Relaxed surfaces of Ga3ZnNi4 (Cmmm)

Miller indices refer to the conventional cell with roughly a = 8.1 Å, b = 5.7 Å, c = 4.1 Å. A slab's termination, or an adsorbate's site, needn't be the most stable one. Unless it was free, the lattice is the bulk crystal's, which may come from another functional.

A (221) slab (15 Ga, 20 Ni and 5 Zn atoms), relaxed in r2SCAN:
40
Lattice="4.9758 0 0 1.5858 9.3478 0 0 0 22.2154" pbc="T T F"
Ga 3.231 1.193 6.93
Ga 4.898 3.53 6.904
Ga 1.554 5.907 6.861
Zn 3.202 8.218 6.922
Ni 2.406 3.561 7.133
Ni 0.766 1.264 7.15
Ni 4.009 5.803 7.159
Ni 5.686 8.226 7.174
Ga 0.017 0.045 9.047
Ga 4.881 6.993 9.046
Zn 1.659 2.359 9.112
Ni 4.128 2.378 9.12
Ga 3.191 4.664 9.115
Ni 5.687 4.697 9.052
Ni 2.39 7.029 9.072
Ni 4.065 9.333 9.128
Ni 5.745 8.129 11.019
Ni 0.902 1.105 11.108
Ga 3.39 1.105 11.108
Ga 5.11 3.469 11.094
Zn 1.695 5.779 11.108
Ni 4.183 5.779 11.108
Ga 3.256 8.088 11.122
Ni 2.621 3.428 11.196
Ni 4.301 2.224 13.088
Ni 1 4.528 13.143
Ga 5.175 6.893 13.1
Zn 1.731 9.198 13.103
Ni 4.238 9.179 13.095
Ga 1.787 2.164 13.168
Ga 3.485 4.564 13.17
Ni 2.679 6.86 13.163
Ni 2.68 3.331 15.041
Ni 1.038 0.945 15.065
Ni 4.357 5.754 15.056
Ni 5.96 7.996 15.082
Ga 3.549 1.017 15.285
Zn 5.164 3.339 15.293
Ga 3.468 8.027 15.311
Ga 1.836 5.65 15.355

A (221) slab with H added as an adsorbate (30 Ga, 1 H, 40 Ni and 10 Zn atoms), relaxed in r2SCAN with the first 48 atoms held:
81
Lattice="-3.39 9.3478 0 -9.9515 0 0 0 0 22.2154" pbc="T T F"
Ga -8.397 5.907 5.611
Ga -3.421 5.907 5.611
Ga -6.721 1.193 5.68
Ga -1.745 1.193 5.68
Ga -10.029 3.53 5.654
Ga -5.053 3.53 5.654
Zn -11.725 8.218 5.672
Zn -6.749 8.218 5.672
Ni -9.185 1.264 5.9
Ni -4.21 1.264 5.9
Ni -7.546 3.561 5.883
Ni -2.57 3.561 5.883
Ni -10.919 5.803 5.909
Ni -5.943 5.803 5.909
Ni -9.241 8.226 5.924
Ni -4.266 8.226 5.924
Ga -9.935 0.045 7.797
Ga -4.959 0.045 7.797
Ni -9.241 4.697 7.802
Ni -4.265 4.697 7.802
Ga -10.047 6.993 7.796
Ni -7.561 7.029 7.822
Ga -5.071 6.993 7.796
Ni -2.585 7.029 7.822
Ni -10.799 2.378 7.87
Zn -8.293 2.359 7.862
Ni -5.823 2.378 7.87
Zn -3.317 2.359 7.862
Ga -6.76 4.664 7.865
Ga -1.785 4.664 7.865
Ni -10.863 9.333 7.878
Ni -5.887 9.333 7.878
Ga -9.817 3.469 9.844
Ga -4.842 3.469 9.844
Ni -9.182 8.129 9.769
Ni -4.206 8.129 9.769
Ni -9.049 1.105 9.858
Ga -6.562 1.105 9.858
Ni -4.074 1.105 9.858
Ga -1.586 1.105 9.858
Ni -7.331 3.428 9.946
Ni -2.355 3.428 9.946
Ni -10.744 5.779 9.858
Zn -8.257 5.779 9.858
Ni -5.769 5.779 9.858
Zn -3.281 5.779 9.858
Ga -11.671 8.088 9.872
Ga -6.696 8.088 9.872
Ni -10.618 2.224 11.839
Ga -9.725 6.881 11.85
Ni -5.682 9.17 11.85
Ga -8.168 2.147 11.885
Ni -5.663 2.195 11.857
Ga -3.185 2.153 11.913
Ni -8.943 4.498 11.9
Ni -3.968 4.514 11.898
Ga -11.438 4.561 11.924
Ni -7.236 6.838 11.922
Ni -12.214 6.862 11.921
Ga -4.746 6.887 11.862
Zn -13.16 9.211 11.889
Ni -10.662 9.181 11.863
Zn -8.184 9.174 11.855
Ga -6.465 4.525 11.972
Ni -3.871 0.919 13.82
Ni -7.303 3.18 13.846
Ni -2.298 3.31 13.788
Ni -10.541 5.748 13.806
Ni -5.556 5.747 13.812
Ni -8.913 7.95 13.838
Ni -3.943 8.001 13.848
Ni -8.812 0.985 13.889
Ga -6.292 0.932 14.012
Ga -1.383 1.006 14.026
Zn -4.781 3.315 14.03
Zn -9.808 3.368 14.054
Ga -8.079 5.611 14.083
Ga -3.113 5.642 14.102
Ga -11.421 8.013 14.068
Ga -6.434 8.003 14.071
H -8.369 2.314 14.805

A (221) slab with H added as an adsorbate (30 Ga, 1 H, 40 Ni and 10 Zn atoms), relaxed in r2SCAN with the first 48 atoms held:
81
Lattice="-3.39 9.3478 0 -9.9515 0 0 0 0 22.2154" pbc="T T F"
Ga -8.397 5.907 5.611
Ga -3.421 5.907 5.611
Ga -6.721 1.193 5.68
Ga -1.745 1.193 5.68
Ga -10.029 3.53 5.654
Ga -5.053 3.53 5.654
Zn -11.725 8.218 5.672
Zn -6.749 8.218 5.672
Ni -9.185 1.264 5.9
Ni -4.21 1.264 5.9
Ni -7.546 3.561 5.883
Ni -2.57 3.561 5.883
Ni -10.919 5.803 5.909
Ni -5.943 5.803 5.909
Ni -9.241 8.226 5.924
Ni -4.266 8.226 5.924
Ga -9.935 0.045 7.797
Ga -4.959 0.045 7.797
Ni -9.241 4.697 7.802
Ni -4.265 4.697 7.802
Ga -10.047 6.993 7.796
Ni -7.561 7.029 7.822
Ga -5.071 6.993 7.796
Ni -2.585 7.029 7.822
Ni -10.799 2.378 7.87
Zn -8.293 2.359 7.862
Ni -5.823 2.378 7.87
Zn -3.317 2.359 7.862
Ga -6.76 4.664 7.865
Ga -1.785 4.664 7.865
Ni -10.863 9.333 7.878
Ni -5.887 9.333 7.878
Ga -9.817 3.469 9.844
Ga -4.842 3.469 9.844
Ni -9.182 8.129 9.769
Ni -4.206 8.129 9.769
Ni -9.049 1.105 9.858
Ga -6.562 1.105 9.858
Ni -4.074 1.105 9.858
Ga -1.586 1.105 9.858
Ni -7.331 3.428 9.946
Ni -2.355 3.428 9.946
Ni -10.744 5.779 9.858
Zn -8.257 5.779 9.858
Ni -5.769 5.779 9.858
Zn -3.281 5.779 9.858
Ga -11.671 8.088 9.872
Ga -6.696 8.088 9.872
Ni -10.588 2.204 11.842
Ni -5.611 2.215 11.844
Ga -9.733 6.883 11.85
Zn -8.197 9.174 11.849
Ga -3.15 2.133 11.925
Ga -11.4 4.546 11.914
Ni -8.891 4.515 11.918
Ga -6.423 4.549 11.884
Ni -3.942 4.489 11.9
Ni -12.222 6.84 11.917
Ni -7.236 6.828 11.937
Ga -4.757 6.849 11.885
Ni -5.692 9.142 11.851
Zn -13.174 9.174 11.866
Ni -10.667 9.168 11.85
Ga -8.115 2.167 11.971
Ni -8.894 0.919 13.826
Ni -3.909 0.901 13.814
Ni -2.235 3.31 13.784
Ni -10.577 5.74 13.811
Ni -8.961 8.009 13.838
Ni -3.978 7.952 13.848
Ni -7.173 3.438 13.852
Ni -5.632 5.655 13.879
Ga -6.385 1.019 14.018
Ga -1.399 0.985 14.035
Zn -9.713 3.326 14.034
Zn -4.683 3.264 14.066
Ga -3.125 5.622 14.093
Ga -8.168 5.699 14.083
Ga -11.448 8.013 14.067
Ga -6.46 7.992 14.071
H -6.101 4.308 14.799

A (221) slab with Cl added as an adsorbate (1 Cl, 30 Ga, 40 Ni and 10 Zn atoms), relaxed in r2SCAN with the first 48 atoms held:
81
Lattice="-3.39 9.3478 0 -9.9515 0 0 0 0 22.2154" pbc="T T F"
Ga -8.397 5.907 5.611
Ga -3.421 5.907 5.611
Ga -6.721 1.193 5.68
Ga -1.745 1.193 5.68
Ga -10.029 3.53 5.654
Ga -5.053 3.53 5.654
Zn -11.725 8.218 5.672
Zn -6.749 8.218 5.672
Ni -9.185 1.264 5.9
Ni -4.21 1.264 5.9
Ni -7.546 3.561 5.883
Ni -2.57 3.561 5.883
Ni -10.919 5.803 5.909
Ni -5.943 5.803 5.909
Ni -9.241 8.226 5.924
Ni -4.266 8.226 5.924
Ga -9.935 0.045 7.797
Ga -4.959 0.045 7.797
Ni -9.241 4.697 7.802
Ni -4.265 4.697 7.802
Ga -10.047 6.993 7.796
Ni -7.561 7.029 7.822
Ga -5.071 6.993 7.796
Ni -2.585 7.029 7.822
Ni -10.799 2.378 7.87
Zn -8.293 2.359 7.862
Ni -5.823 2.378 7.87
Zn -3.317 2.359 7.862
Ga -6.76 4.664 7.865
Ga -1.785 4.664 7.865
Ni -10.863 9.333 7.878
Ni -5.887 9.333 7.878
Ga -9.817 3.469 9.844
Ga -4.842 3.469 9.844
Ni -9.182 8.129 9.769
Ni -4.206 8.129 9.769
Ni -9.049 1.105 9.858
Ga -6.562 1.105 9.858
Ni -4.074 1.105 9.858
Ga -1.586 1.105 9.858
Ni -7.331 3.428 9.946
Ni -2.355 3.428 9.946
Ni -10.744 5.779 9.858
Zn -8.257 5.779 9.858
Ni -5.769 5.779 9.858
Zn -3.281 5.779 9.858
Ga -11.671 8.088 9.872
Ga -6.696 8.088 9.872
Ga -9.711 6.88 11.835
Ni -5.678 9.147 11.84
Zn -8.175 9.167 11.842
Ga -8.16 2.146 11.937
Ga -3.176 2.137 11.897
Ni -10.602 2.218 11.857
Ni -5.653 2.202 11.862
Ni -8.932 4.488 11.92
Ni -3.954 4.501 11.897
Ga -11.432 4.555 11.915
Ni -12.201 6.848 11.915
Ni -7.216 6.842 11.912
Ga -4.73 6.873 11.852
Zn -13.151 9.2 11.901
Ni -10.664 9.173 11.871
Ga -6.454 4.521 11.971
Ni -3.832 0.895 13.812
Ni -2.283 3.273 13.771
Ni -10.506 5.741 13.788
Ni -5.518 5.736 13.811
Ni -8.882 7.934 13.831
Ni -3.935 7.942 13.849
Ni -8.772 0.873 13.915
Ga -6.23 0.895 13.945
Ni -7.183 3.21 13.875
Ga -1.367 0.957 13.985
Zn -4.723 3.3 14.041
Zn -9.826 3.389 14.042
Ga -8.04 5.629 14.048
Ga -3.078 5.608 14.111
Ga -11.396 7.957 14.073
Ga -6.407 7.981 14.088
Cl -8.409 2.38 15.716

A (221) slab with Cl added as an adsorbate (1 Cl, 30 Ga, 40 Ni and 10 Zn atoms), relaxed in r2SCAN with the first 48 atoms held:
81
Lattice="-3.39 9.3478 0 -9.9515 0 0 0 0 22.2154" pbc="T T F"
Ga -8.397 5.907 5.611
Ga -3.421 5.907 5.611
Ga -6.721 1.193 5.68
Ga -1.745 1.193 5.68
Ga -10.029 3.53 5.654
Ga -5.053 3.53 5.654
Zn -11.725 8.218 5.672
Zn -6.749 8.218 5.672
Ni -9.185 1.264 5.9
Ni -4.21 1.264 5.9
Ni -7.546 3.561 5.883
Ni -2.57 3.561 5.883
Ni -10.919 5.803 5.909
Ni -5.943 5.803 5.909
Ni -9.241 8.226 5.924
Ni -4.266 8.226 5.924
Ga -9.935 0.045 7.797
Ga -4.959 0.045 7.797
Ni -9.241 4.697 7.802
Ni -4.265 4.697 7.802
Ga -10.047 6.993 7.796
Ni -7.561 7.029 7.822
Ga -5.071 6.993 7.796
Ni -2.585 7.029 7.822
Ni -10.799 2.378 7.87
Zn -8.293 2.359 7.862
Ni -5.823 2.378 7.87
Zn -3.317 2.359 7.862
Ga -6.76 4.664 7.865
Ga -1.785 4.664 7.865
Ni -10.863 9.333 7.878
Ni -5.887 9.333 7.878
Ga -9.817 3.469 9.844
Ga -4.842 3.469 9.844
Ni -9.182 8.129 9.769
Ni -4.206 8.129 9.769
Ni -9.049 1.105 9.858
Ga -6.562 1.105 9.858
Ni -4.074 1.105 9.858
Ga -1.586 1.105 9.858
Ni -7.331 3.428 9.946
Ni -2.355 3.428 9.946
Ni -10.744 5.779 9.858
Zn -8.257 5.779 9.858
Ni -5.769 5.779 9.858
Zn -3.281 5.779 9.858
Ga -11.671 8.088 9.872
Ga -6.696 8.088 9.872
Ni -5.638 2.193 11.835
Ga -9.703 6.887 11.83
Ni -10.644 9.167 11.84
Ga -8.15 2.143 11.917
Ga -3.178 2.126 11.887
Ni -10.609 2.177 11.85
Ga -11.362 4.513 11.908
Ni -8.898 4.519 11.908
Ni -3.909 4.522 11.941
Ni -7.206 6.824 11.925
Ga -4.726 6.865 11.871
Ni -5.655 9.143 11.857
Zn -13.15 9.155 11.887
Zn -8.182 9.178 11.852
Ga -6.407 4.541 11.959
Ni -12.209 6.81 11.968
Ni -8.87 0.947 13.836
Ni -3.929 0.975 13.821
Ni -2.268 3.217 13.762
Ni -7.265 3.283 13.798
Ni -10.479 5.76 13.789
Ni -8.965 7.992 13.832
Ni -5.611 5.781 13.874
Ni -4.012 8.02 13.898
Zn -9.739 3.321 14.043
Zn -4.776 3.315 14.008
Ga -11.421 8.033 14.031
Ga -6.554 8.083 13.968
Ga -6.382 1.002 14.057
Ga -1.391 0.988 14.061
Ga -2.92 5.49 14.052
Ga -8.082 5.63 14.113
Cl -4.338 6.495 15.743

A (100) slab (9 Ga, 12 Ni and 3 Zn atoms), relaxed in r2SCAN with the first 12 atoms held:
24
Lattice="4.0354 0 0 0 5.8082 0 0 0 24.1442" pbc="T T F"
Ga 0 0 5.55
Zn 0 2.904 5.645
Ni 2.018 1.338 5.889
Ni 2.018 4.47 5.889
Ga 2.018 2.904 7.688
Ni 0 1.453 7.769
Ni 0 4.356 7.769
Ga 2.018 0 7.86
Zn 0 0 9.78
Ni 2.018 1.517 9.78
Ga 0 2.904 9.78
Ni 2.018 4.291 9.78
Ga 2.018 0 11.731
Ni 0 1.456 11.819
Ni 0 4.353 11.819
Ga 2.018 2.904 11.856
Ga 0 0 13.826
Ni 2.018 1.397 13.786
Zn 0 2.904 13.837
Ni 2.018 4.411 13.786
Ni 0 1.421 15.756
Ni 0 4.388 15.756
Ga 2.018 2.904 15.885
Ga 2.018 0 16.028

A (100) slab with H added as an adsorbate (18 Ga, 1 H, 24 Ni and 6 Zn atoms), relaxed in r2SCAN with the first 24 atoms held:
49
Lattice="4.0354 5.8082 0 -4.0354 5.8082 0 0 0 24.1442" pbc="T T F"
Ga -2.018 5.808 5.618
Ga 2.018 5.808 5.618
Ga -2.018 2.904 5.76
Ga 2.018 2.904 5.76
Ni 0 1.421 5.895
Ni 0 4.387 5.895
Ni 0 7.229 5.895
Ni 0 10.195 5.895
Ga 0 0 7.826
Zn 0 2.904 7.816
Ga 0 5.808 7.826
Zn 0 8.712 7.816
Ni -2.018 4.412 7.856
Ni 2.018 4.412 7.856
Ni -2.018 7.205 7.856
Ni 2.018 7.205 7.856
Ni 0 1.452 9.844
Ga -2.018 2.904 9.78
Ga 2.018 2.904 9.78
Ni 0 4.356 9.844
Ni 0 7.26 9.844
Ni 0 10.164 9.844
Ga -2.018 5.808 9.907
Ga 2.018 5.808 9.907
Ni 2.018 4.297 11.841
Ni -2.018 7.319 11.841
Zn 0 0 11.866
Ga -0.004 2.904 11.858
Ni -2.018 4.289 11.904
Zn 0 5.808 11.866
Ni 2.018 7.328 11.904
Ga 0.004 8.712 11.858
Ga 2.018 5.755 13.806
Ga -2.018 5.861 13.806
Ni -0.016 1.462 13.883
Ga 2.018 2.904 13.868
Ni -0.016 4.347 13.883
Ni 0.016 7.27 13.883
Ni 0.016 10.155 13.883
Ga -2.018 2.904 13.995
Ni 2.018 4.303 15.809
Ni -2.018 4.548 15.751
Ni 2.018 7.069 15.751
Ni -2.018 7.313 15.809
Zn -0.095 2.904 16.01
Zn 0.095 8.712 16.01
Ga 0 0 16.075
Ga 0 5.808 16.075
H 2.018 2.904 16.734

A (100) slab with H added as an adsorbate (18 Ga, 1 H, 24 Ni and 6 Zn atoms), relaxed in r2SCAN with the first 24 atoms held:
49
Lattice="4.0354 5.8082 0 -4.0354 5.8082 0 0 0 24.1442" pbc="T T F"
Ga 0 0 5.55
Zn 0 2.904 5.645
Ga 0 5.808 5.55
Zn 0 8.712 5.645
Ni -2.018 4.47 5.889
Ni 2.018 4.47 5.889
Ni -2.018 7.146 5.889
Ni 2.018 7.146 5.889
Ga -2.018 2.904 7.688
Ga 2.018 2.904 7.688
Ni 0 1.453 7.769
Ni 0 4.356 7.769
Ni 0 7.261 7.769
Ni 0 10.164 7.769
Ga -2.018 5.808 7.86
Ga 2.018 5.808 7.86
Zn 0 0 9.78
Ga 0 2.904 9.78
Ni -2.018 4.291 9.78
Ni 2.018 4.291 9.78
Zn 0 5.808 9.78
Ni -2.018 7.325 9.78
Ni 2.018 7.325 9.78
Ga 0 8.712 9.78
Ga -2.019 5.809 11.738
Ga 2.017 5.808 11.738
Ni -0.002 1.444 11.794
Ni -0.002 4.364 11.794
Ni 0 7.264 11.833
Ni 0 10.161 11.833
Ga -2.017 8.712 11.852
Ga 2.014 8.712 11.854
Ga -0.002 0.046 13.833
Zn -0.004 2.904 13.777
Ni -2.032 4.41 13.804
Ni 2.027 4.405 13.799
Ga -0.002 5.763 13.833
Ni -2.008 7.212 13.799
Ni 2.003 7.206 13.804
Zn 0 8.712 13.851
Ni -0.016 1.559 15.799
Ni -0.016 4.249 15.799
Ni -0.01 7.132 15.758
Ga -1.911 8.712 15.841
Ga 1.901 8.712 15.847
Ni -0.01 10.293 15.758
Ga -2.028 5.808 16.039
Ga 2.008 5.808 16.039
H 0.145 2.904 16.767

A (100) slab with Cl added as an adsorbate (1 Cl, 18 Ga, 24 Ni and 6 Zn atoms), relaxed in r2SCAN with the first 24 atoms held:
49
Lattice="4.0354 5.8082 0 -4.0354 5.8082 0 0 0 24.1442" pbc="T T F"
Ga -2.018 5.808 5.618
Ga 2.018 5.808 5.618
Ga -2.018 2.904 5.76
Ga 2.018 2.904 5.76
Ni 0 1.421 5.895
Ni 0 4.387 5.895
Ni 0 7.229 5.895
Ni 0 10.195 5.895
Ga 0 0 7.826
Zn 0 2.904 7.816
Ga 0 5.808 7.826
Zn 0 8.712 7.816
Ni -2.018 4.412 7.856
Ni 2.018 4.412 7.856
Ni -2.018 7.205 7.856
Ni 2.018 7.205 7.856
Ni 0 1.452 9.844
Ga -2.018 2.904 9.78
Ga 2.018 2.904 9.78
Ni 0 4.356 9.844
Ni 0 7.26 9.844
Ni 0 10.164 9.844
Ga -2.018 5.808 9.907
Ga 2.018 5.808 9.907
Ga 0.004 2.904 11.856
Ni -2.008 4.299 11.89
Ni 2.018 4.284 11.854
Zn 0.005 5.816 11.874
Ni -2.017 7.333 11.854
Ni 2.027 7.318 11.89
Ga 0.006 8.712 11.86
Zn 0.005 11.608 11.874
Ga -2.015 5.849 13.797
Ga 2.021 5.767 13.797
Ni 0.001 1.463 13.885
Ga -2.011 2.904 13.927
Ni 0.001 4.345 13.885
Ni 0.007 7.289 13.905
Ga -2.01 8.712 13.941
Ni 0.007 10.136 13.905
Ni -2.019 4.484 15.735
Ni 2.016 7.132 15.735
Ni 1.976 4.448 15.816
Ni -2.06 7.168 15.816
Zn -0.127 2.904 15.964
Ga -0.011 5.812 16.034
Ga 4.024 5.804 16.034
Zn 0.145 8.712 16.022
Cl -1.752 8.712 17.603

A (100) slab with Cl added as an adsorbate (1 Cl, 18 Ga, 24 Ni and 6 Zn atoms), relaxed in r2SCAN with the first 24 atoms held:
49
Lattice="4.0354 5.8082 0 -4.0354 5.8082 0 0 0 24.1442" pbc="T T F"
Ga -2.018 5.808 5.618
Ga 2.018 5.808 5.618
Ga -2.018 2.904 5.76
Ga 2.018 2.904 5.76
Ni 0 1.421 5.895
Ni 0 4.387 5.895
Ni 0 7.229 5.895
Ni 0 10.195 5.895
Ga 0 0 7.826
Zn 0 2.904 7.816
Ga 0 5.808 7.826
Zn 0 8.712 7.816
Ni -2.018 4.412 7.856
Ni 2.018 4.412 7.856
Ni -2.018 7.205 7.856
Ni 2.018 7.205 7.856
Ni 0 1.452 9.844
Ga -2.018 2.904 9.78
Ga 2.018 2.904 9.78
Ni 0 4.356 9.844
Ni 0 7.26 9.844
Ni 0 10.164 9.844
Ga -2.018 5.808 9.907
Ga 2.018 5.808 9.907
Zn 0 0 11.872
Ga 0 2.904 11.857
Ni -2.018 4.298 11.882
Ni 2.018 4.286 11.858
Zn 0 5.808 11.872
Ni -2.018 7.331 11.858
Ni 2.018 7.318 11.882
Ga 0 8.712 11.857
Ga -2.018 5.839 13.797
Ga 2.018 5.778 13.797
Ni 0.001 1.474 13.893
Ga -2.018 2.904 13.918
Ga 2.018 2.904 13.946
Ni 0.001 4.335 13.893
Ni -0.001 7.282 13.893
Ni -0.001 10.143 13.893
Ni -2.018 4.464 15.735
Ni 2.018 7.152 15.735
Ni 2.018 4.468 15.811
Ni -2.018 7.148 15.811
Ga 0 0 16.034
Zn -0.114 2.904 15.995
Ga 0 5.808 16.034
Zn 0.114 8.712 15.995
Cl 2.018 2.904 17.591

A (100) slab with Cl added as an adsorbate (1 Cl, 18 Ga, 24 Ni and 6 Zn atoms), relaxed in r2SCAN with the first 24 atoms held:
49
Lattice="4.0354 5.8082 0 -4.0354 5.8082 0 0 0 24.1442" pbc="T T F"
Ga -2.018 5.808 5.618
Ga 2.018 5.808 5.618
Ga -2.018 2.904 5.76
Ga 2.018 2.904 5.76
Ni 0 1.421 5.895
Ni 0 4.387 5.895
Ni 0 7.229 5.895
Ni 0 10.195 5.895
Ga 0 0 7.826
Zn 0 2.904 7.816
Ga 0 5.808 7.826
Zn 0 8.712 7.816
Ni -2.018 4.412 7.856
Ni 2.018 4.412 7.856
Ni -2.018 7.205 7.856
Ni 2.018 7.205 7.856
Ni 0 1.452 9.844
Ga -2.018 2.904 9.78
Ga 2.018 2.904 9.78
Ni 0 4.356 9.844
Ni 0 7.26 9.844
Ni 0 10.164 9.844
Ga -2.018 5.808 9.907
Ga 2.018 5.808 9.907
Zn 0 0.016 11.866
Ga 0 2.894 11.893
Ni -2.015 4.28 11.872
Ni 2.015 4.28 11.872
Zn 0 5.803 11.868
Ni -2.023 7.338 11.852
Ni 2.023 7.338 11.852
Ga 0 8.7 11.854
Ga -2.01 5.821 13.755
Ga 2.01 5.821 13.755
Ni 0 10.134 13.831
Ni 0 4.351 13.921
Ni 0 7.284 13.879
Ni 0 1.419 13.984
Ga -2.001 2.891 13.953
Ga 2.001 2.891 13.953
Ni -2.041 4.503 15.711
Ni 2.041 4.503 15.711
Ni -1.995 7.122 15.74
Ni 1.995 7.122 15.74
Zn 0 3.006 16.048
Zn 0 8.721 15.978
Ga 0 5.807 16.094
Ga 0 11.574 16.127
Cl 0 1.848 18.032
